Relaxed surfaces of YCrF6 (R-3)

Miller indices refer to the conventional cell with roughly a = 5.4 Å, c = 14.2 Å. A slab's termination, or an adsorbate's site, needn't be the most stable one. Unless it was free, the lattice is the bulk crystal's, which may come from another functional.

A (01-12) slab with CO added as an adsorbate (1 C, 4 Cr, 24 F, 1 O and 4 Y atoms), relaxed in r2SCAN with the first 18 atoms held:
34
Lattice="5.4302 0 0 0 11.3578 0 0 0 22.8606" pbc="T T F"
F 0.659 5.37 6.401
F 0.659 11.049 6.401
F 4.28 1.292 7.693
F 3.95 4.26 7.697
F 4.28 6.971 7.693
F 3.95 9.939 7.697
Cr 5.422 5.455 8.046
Cr 5.422 11.133 8.046
Y 2.772 2.632 8.429
Y 2.772 8.311 8.429
F 1.4 0.982 8.606
F 1.061 3.933 8.6
F 1.4 6.661 8.606
F 1.061 9.612 8.601
F 4.74 5.558 9.938
F 4.74 11.237 9.938
F 3.405 2.717 10.422
F 3.405 8.396 10.423
F 1.297 1.654 11.686
F 1.654 10.004 11.694
F 1.645 4.356 11.792
F 1.306 7.286 11.783
Y 5.349 5.645 11.934
Y 5.392 11.331 11.951
Cr 2.707 2.814 12.3
Cr 2.715 8.513 12.302
F 3.827 1.29 12.654
F 4.177 4.01 12.683
F 3.854 6.994 12.688
F 4.18 9.701 12.655
F 2.026 2.834 13.953
F 2.041 8.663 13.952
C 1.03 0.05 14.471
O 1.481 0.063 15.495

A (01-12) slab with CO added as an adsorbate (1 C, 4 Cr, 24 F, 1 O and 4 Y atoms), relaxed in r2SCAN with the first 18 atoms held:
34
Lattice="5.4302 0 0 0 11.3578 0 0 0 22.8606" pbc="T T F"
F 0.659 5.37 6.401
F 0.659 11.049 6.401
F 4.28 1.292 7.693
F 3.95 4.26 7.697
F 4.28 6.971 7.693
F 3.95 9.939 7.697
Cr 5.422 5.455 8.046
Cr 5.422 11.133 8.046
Y 2.772 2.632 8.429
Y 2.772 8.311 8.429
F 1.4 0.982 8.606
F 1.061 3.933 8.6
F 1.4 6.661 8.606
F 1.061 9.612 8.601
F 4.74 5.558 9.938
F 4.74 11.237 9.938
F 3.405 2.717 10.422
F 3.405 8.396 10.423
F 1.551 9.911 11.435
F 1.221 1.832 11.605
F 1.673 4.508 11.644
Y 5.311 5.654 11.927
Y 5.412 0.108 12.04
F 1.27 7.325 11.959
Cr 2.669 8.62 12.192
Cr 2.652 2.914 12.262
F 4.033 9.814 12.55
F 3.736 1.39 12.666
F 4.144 4.085 12.703
F 3.845 7.143 12.695
F 0.914 10.863 13.787
F 1.885 3.139 13.861
C 2.003 8.93 14.174
O 1.832 8.826 15.279

A (01-12) slab (4 Cr, 24 F and 4 Y atoms), relaxed in r2SCAN with the first 18 atoms held:
32
Lattice="5.4302 0 0 0 11.3578 0 0 0 22.8606" pbc="T T F"
F 0.659 5.37 6.401
F 0.659 11.049 6.401
F 4.28 1.292 7.693
F 3.95 4.26 7.697
F 4.28 6.971 7.693
F 3.95 9.939 7.697
Cr 5.422 5.455 8.046
Cr 5.422 11.133 8.046
Y 2.772 2.632 8.429
Y 2.772 8.311 8.429
F 1.4 0.982 8.606
F 1.061 3.933 8.6
F 1.4 6.661 8.606
F 1.061 9.612 8.601
F 4.74 5.558 9.938
F 4.74 11.237 9.938
F 3.405 2.717 10.422
F 3.405 8.396 10.423
F 1.329 1.588 11.762
F 1.646 4.319 11.766
F 1.322 7.275 11.752
F 1.651 10.003 11.769
Y 5.374 5.632 11.933
Y 5.373 11.308 11.933
Cr 2.726 2.807 12.32
Cr 2.724 8.486 12.319
F 3.88 1.3 12.672
F 4.189 4.012 12.67
F 3.871 6.973 12.671
F 4.19 9.686 12.671
F 2.061 2.886 13.966
F 2.053 8.559 13.963
